Relaxed structures from a DFT study of a vacancy of N at the 180° domain wall on (10-10) in wurtzite GaN

They can include metastable forms and reference structures, such as a clean host or a free molecule. Learned potentials proposed many of the starting structures, and made any amorphous part.

The defect with the wall at one place (Ga108N107, charge +1), relaxed in r2SCAN+rVV10:
215
Lattice="10.3488 0 0 0 9.5308 0 0.0003 1.5883 24.8542" pbc="T T T"
N 2.859 2.296 0.973
Ga 4.838 2.296 0.98
N 8.034 2.296 0.973
Ga 10.013 2.296 0.981
N 2.859 5.472 0.972
Ga 4.838 5.473 0.98
N 8.034 5.473 0.973
Ga 10.013 5.472 0.98
N 2.859 8.649 0.973
Ga 4.838 8.649 0.981
N 8.034 8.649 0.974
Ga 10.013 8.649 0.982
N 0.292 0.708 1.869
Ga 2.233 0.707 1.851
N 5.467 0.707 1.867
Ga 7.408 0.707 1.852
N 0.292 3.885 1.871
Ga 2.233 3.884 1.852
N 5.467 3.884 1.868
Ga 7.408 3.885 1.852
N 0.292 7.06 1.871
Ga 2.233 7.061 1.852
N 5.467 7.061 1.868
Ga 7.408 7.06 1.852
N 2.872 0.707 3.699
Ga 4.818 0.707 3.702
N 8.047 0.707 3.699
Ga 9.993 0.707 3.704
N 2.872 3.885 3.699
Ga 4.818 3.885 3.702
N 8.047 3.885 3.7
Ga 9.993 3.885 3.706
N 2.872 7.06 3.699
Ga 4.818 7.06 3.702
N 8.047 7.06 3.7
Ga 9.993 7.06 3.706
N 0.287 2.296 4.621
Ga 2.237 2.296 4.608
N 5.462 2.296 4.616
Ga 7.412 2.296 4.609
N 0.286 5.473 4.628
Ga 2.237 5.473 4.611
N 5.462 5.473 4.618
Ga 7.412 5.473 4.612
N 0.287 8.649 4.62
Ga 2.237 8.649 4.608
N 5.462 8.649 4.616
Ga 7.412 8.649 4.608
Ga 4.825 2.296 6.445
Ga 9.998 2.296 6.449
Ga 4.824 5.473 6.446
Ga 4.825 8.649 6.444
Ga 9.998 8.649 6.449
N 2.875 2.296 6.452
N 8.05 2.296 6.453
N 2.874 5.473 6.456
N 8.051 5.473 6.457
Ga 9.999 5.473 6.459
N 2.875 8.649 6.452
N 8.05 8.649 6.453
N 0.29 0.707 7.375
Ga 2.239 0.707 7.356
N 5.463 0.707 7.367
Ga 7.411 0.707 7.356
N 0.287 3.879 7.386
Ga 2.237 3.883 7.362
N 5.463 3.884 7.369
Ga 7.412 3.883 7.362
N 0.288 7.066 7.386
Ga 2.237 7.062 7.362
N 5.463 7.061 7.369
Ga 7.412 7.062 7.362
N 2.879 0.707 9.203
Ga 4.831 0.707 9.194
N 8.051 0.707 9.202
Ga 9.996 0.707 9.196
N 2.874 3.881 9.208
Ga 4.827 3.886 9.195
N 8.052 3.883 9.211
Ga 9.998 3.883 9.214
N 2.874 7.064 9.208
Ga 4.827 7.059 9.195
N 8.051 7.063 9.211
Ga 9.998 7.062 9.214
Ga 2.233 2.291 10.099
N 5.467 2.296 10.118
Ga 7.414 2.293 10.106
N 0.29 5.473 10.128
Ga 2.235 5.473 10.107
N 5.459 5.473 10.12
Ga 7.404 5.473 10.11
N 5.467 8.65 10.118
Ga 2.233 8.654 10.099
Ga 7.414 8.652 10.106
N 0.288 2.276 10.152
N 0.288 8.669 10.152
N 2.876 2.302 11.948
Ga 4.843 2.312 11.947
N 2.877 8.643 11.948
Ga 4.844 8.633 11.947
N 8.064 2.28 11.963
Ga 10.001 2.253 11.986
N 2.881 5.473 11.951
Ga 4.827 5.473 11.957
N 8.059 5.473 11.952
Ga 9.992 5.473 11.954
N 8.064 8.665 11.963
Ga 10.001 8.692 11.986
N 0.272 3.862 12.842
Ga 2.252 3.892 12.84
N 5.455 3.886 12.841
Ga 7.437 3.886 12.843
N 0.272 7.083 12.842
Ga 2.252 7.053 12.84
N 5.455 7.06 12.841
Ga 7.437 7.059 12.843
N 5.407 10.238 12.848
Ga 7.397 10.238 12.843
Ga 2.471 10.238 12.865
Ga 0.322 10.238 14.716
N 2.286 10.238 14.742
Ga 0.332 3.888 14.788
N 2.31 3.888 14.774
Ga 5.51 3.884 14.787
N 7.489 3.884 14.779
Ga 0.332 7.057 14.788
N 2.31 7.057 14.774
Ga 5.51 7.061 14.788
N 7.489 7.062 14.779
Ga 5.507 10.238 14.799
N 7.478 10.238 14.775
N 10.056 2.279 15.632
N 10.056 8.667 15.632
Ga 2.933 2.312 15.664
N 4.868 2.294 15.665
Ga 8.109 2.294 15.658
Ga 2.944 5.473 15.664
N 4.882 5.473 15.667
Ga 8.11 5.473 15.665
N 10.051 5.473 15.665
Ga 2.933 8.633 15.664
N 4.868 8.651 15.665
Ga 8.109 8.651 15.658
Ga 0.353 2.286 17.501
N 2.297 2.291 17.488
Ga 5.529 2.296 17.513
N 7.476 2.295 17.492
Ga 0.356 5.473 17.51
N 2.301 5.473 17.496
Ga 5.53 5.473 17.514
N 7.475 5.473 17.499
Ga 5.529 8.649 17.513
Ga 0.353 8.659 17.501
N 2.297 8.655 17.489
N 7.476 8.65 17.492
Ga 2.937 3.884 18.416
N 4.886 3.883 18.413
Ga 8.11 3.883 18.417
N 10.062 3.877 18.399
Ga 2.937 7.061 18.416
N 4.886 7.062 18.413
Ga 8.11 7.062 18.417
N 10.062 7.068 18.399
Ga 2.94 10.238 18.418
N 4.888 10.238 18.413
Ga 8.108 10.238 18.418
N 10.059 10.238 18.407
N 2.3 3.882 20.244
N 7.475 3.883 20.247
N 2.3 7.063 20.244
N 7.475 7.062 20.247
N 2.3 10.238 20.245
N 7.475 10.238 20.248
Ga 0.35 3.881 20.252
Ga 5.525 3.884 20.258
Ga 0.35 7.064 20.252
Ga 5.525 7.061 20.258
Ga 0.35 10.238 20.256
Ga 5.525 10.238 20.26
Ga 2.943 2.295 21.163
N 4.889 2.296 21.166
Ga 8.117 2.296 21.163
N 10.064 2.295 21.163
Ga 2.942 5.473 21.16
N 4.889 5.473 21.165
Ga 8.117 5.473 21.161
N 10.064 5.473 21.157
Ga 2.943 8.65 21.163
N 4.889 8.649 21.166
Ga 8.117 8.65 21.163
N 10.063 8.65 21.163
Ga 0.353 2.296 23.013
N 2.294 2.295 22.995
Ga 5.528 2.296 23.015
N 7.469 2.296 22.997
Ga 0.353 5.473 23.009
N 2.294 5.473 22.993
Ga 5.528 5.473 23.013
N 7.469 5.472 22.995
Ga 0.353 8.649 23.013
N 2.294 8.65 22.995
Ga 5.528 8.649 23.015
N 7.469 8.65 22.996
Ga 2.922 3.885 23.884
N 4.901 3.884 23.891
Ga 8.097 3.884 23.885
N 10.076 3.885 23.89
Ga 2.922 7.061 23.884
N 4.902 7.061 23.891
Ga 8.097 7.061 23.885
N 10.076 7.06 23.889
Ga 2.922 10.238 23.885
N 4.902 10.238 23.891
Ga 8.097 10.238 23.886
N 10.076 10.238 23.891

The defect with the wall at one place (Ga108N107, charge +1), relaxed in r2SCAN+rVV10:
215
Lattice="10.3488 0 0 0 9.5308 0 0.0003 1.5883 24.8542" pbc="T T T"
N 2.861 2.296 0.972
Ga 4.84 2.296 0.981
N 8.035 2.296 0.973
Ga 10.014 2.296 0.981
N 2.861 5.472 0.972
Ga 4.84 5.472 0.981
N 8.035 5.472 0.972
Ga 10.014 5.472 0.981
N 2.861 8.649 0.972
Ga 4.84 8.649 0.981
N 8.035 8.649 0.973
Ga 10.014 8.649 0.982
N 0.293 0.707 1.869
Ga 2.234 0.707 1.851
N 5.468 0.707 1.868
Ga 7.409 0.707 1.851
N 0.293 3.884 1.87
Ga 2.234 3.884 1.851
N 5.468 3.884 1.868
Ga 7.409 3.884 1.851
N 0.293 7.06 1.87
Ga 2.234 7.06 1.851
N 5.468 7.061 1.868
Ga 7.409 7.061 1.851
N 2.871 0.707 3.698
Ga 4.817 0.707 3.702
N 8.046 0.707 3.698
Ga 9.991 0.707 3.703
N 2.871 3.885 3.698
Ga 4.817 3.884 3.702
N 8.046 3.885 3.699
Ga 9.991 3.885 3.704
N 2.871 7.06 3.698
Ga 4.817 7.061 3.702
N 8.046 7.06 3.699
Ga 9.991 7.06 3.704
N 0.285 2.296 4.618
Ga 2.235 2.296 4.607
N 5.459 2.296 4.616
Ga 7.409 2.296 4.607
N 0.285 5.473 4.622
Ga 2.235 5.473 4.609
N 5.459 5.472 4.618
Ga 7.41 5.472 4.61
N 0.285 8.649 4.618
Ga 2.235 8.649 4.607
N 5.459 8.649 4.616
Ga 7.409 8.649 4.607
Ga 4.819 2.296 6.444
Ga 9.993 2.296 6.446
Ga 4.82 5.473 6.446
Ga 4.819 8.649 6.444
Ga 9.993 8.649 6.445
N 2.87 2.296 6.45
N 8.045 2.296 6.452
N 2.87 5.473 6.453
N 8.046 5.473 6.455
Ga 9.994 5.473 6.451
N 2.87 8.649 6.45
N 8.045 8.649 6.451
N 0.284 0.707 7.371
Ga 2.234 0.707 7.355
N 5.457 0.707 7.368
Ga 7.404 0.707 7.355
N 0.283 3.881 7.378
Ga 2.233 3.884 7.359
N 5.457 3.883 7.37
Ga 7.406 3.883 7.36
N 0.283 7.064 7.378
Ga 2.233 7.061 7.359
N 5.457 7.062 7.37
Ga 7.406 7.062 7.36
N 2.87 0.707 9.2
Ga 4.821 0.707 9.194
N 8.041 0.707 9.201
Ga 9.986 0.707 9.189
N 2.868 3.883 9.204
Ga 4.819 3.885 9.195
N 8.043 3.882 9.208
Ga 9.989 3.886 9.2
N 2.868 7.062 9.204
Ga 4.819 7.06 9.195
N 8.043 7.063 9.208
Ga 9.989 7.059 9.201
N 0.282 2.282 10.134
Ga 2.233 2.294 10.101
N 5.454 2.295 10.124
Ga 7.404 2.293 10.109
N 0.282 5.472 10.124
Ga 2.232 5.473 10.111
N 5.454 5.472 10.119
Ga 7.4 5.473 10.112
N 0.282 8.662 10.134
Ga 2.233 8.651 10.101
N 5.454 8.65 10.124
Ga 7.404 8.652 10.109
Ga 4.821 5.472 11.95
Ga 9.986 5.473 11.945
N 2.846 2.291 11.953
Ga 4.818 2.295 11.951
N 8.057 2.284 11.96
Ga 9.995 2.293 11.951
N 2.867 5.472 11.952
N 8.042 5.472 11.954
Ga 4.818 8.649 11.951
N 2.847 8.653 11.953
N 8.057 8.661 11.96
Ga 9.996 8.653 11.953
N 0.281 3.869 12.872
Ga 2.23 3.891 12.866
N 5.454 3.88 12.866
Ga 7.401 3.886 12.866
N 0.281 7.075 12.872
Ga 2.23 7.054 12.866
N 5.454 7.065 12.866
Ga 7.401 7.059 12.865
Ga 2.237 10.237 12.855
N 5.446 10.238 12.868
Ga 7.385 10.238 12.86
N 2.88 3.885 14.695
Ga 4.822 3.886 14.715
N 8.051 3.884 14.697
Ga 9.987 3.89 14.718
N 2.88 7.06 14.695
Ga 4.822 7.059 14.715
N 8.051 7.061 14.697
Ga 9.987 7.054 14.718
N 2.855 10.237 14.683
Ga 4.816 10.238 14.712
N 8.057 10.238 14.687
Ga 9.974 10.237 14.762
N 0.279 2.292 15.57
Ga 2.26 2.303 15.588
N 5.44 2.291 15.59
Ga 7.419 2.302 15.589
N 0.276 5.472 15.587
Ga 2.258 5.472 15.59
N 5.447 5.472 15.591
Ga 7.423 5.472 15.592
Ga 2.26 8.641 15.588
Ga 7.419 8.642 15.589
N 0.279 8.652 15.571
N 5.441 8.653 15.59
Ga 0.345 2.293 17.545
N 2.318 2.295 17.518
Ga 5.514 2.294 17.543
N 7.494 2.294 17.52
Ga 0.342 5.472 17.54
N 2.32 5.472 17.523
Ga 5.514 5.472 17.542
N 7.494 5.472 17.525
N 2.319 8.649 17.518
Ga 5.514 8.65 17.543
N 7.494 8.65 17.52
Ga 0.345 8.651 17.546
Ga 2.948 3.885 18.41
N 4.887 3.882 18.419
Ga 8.12 3.883 18.409
N 10.061 3.881 18.412
Ga 2.948 7.059 18.41
N 4.887 7.061 18.419
Ga 8.12 7.061 18.409
N 10.062 7.062 18.412
Ga 2.947 10.237 18.41
N 4.885 10.237 18.42
Ga 8.118 10.237 18.41
N 10.06 10.237 18.414
N 2.308 3.883 20.246
N 7.484 3.883 20.246
N 2.308 7.061 20.246
N 7.484 7.061 20.246
N 2.308 10.238 20.245
N 7.483 10.237 20.246
Ga 0.362 3.883 20.264
Ga 5.537 3.883 20.266
Ga 0.362 7.061 20.264
Ga 5.537 7.061 20.266
Ga 0.362 10.237 20.267
Ga 5.536 10.237 20.267
Ga 2.949 2.295 21.161
N 4.896 2.295 21.167
Ga 8.123 2.295 21.161
N 10.07 2.295 21.165
Ga 2.949 5.472 21.16
N 4.896 5.472 21.166
Ga 8.123 5.472 21.16
N 10.07 5.472 21.163
Ga 2.949 8.649 21.161
N 4.896 8.649 21.167
Ga 8.123 8.649 21.161
N 10.07 8.649 21.165
Ga 0.359 2.295 23.016
N 2.299 2.295 22.995
Ga 5.534 2.295 23.017
N 7.474 2.295 22.996
Ga 0.359 5.472 23.015
N 2.299 5.472 22.994
Ga 5.534 5.472 23.016
N 7.474 5.472 22.995
Ga 0.359 8.649 23.016
N 2.299 8.649 22.995
Ga 5.534 8.649 23.017
N 7.474 8.649 22.996
Ga 2.927 3.884 23.884
N 4.906 3.884 23.892
Ga 8.101 3.884 23.884
N 10.08 3.884 23.891
Ga 2.927 7.06 23.884
N 4.906 7.06 23.892
Ga 8.101 7.06 23.884
N 10.08 7.06 23.891
Ga 2.927 10.237 23.884
N 4.906 10.237 23.892
Ga 8.101 10.237 23.885
N 10.081 10.237 23.892
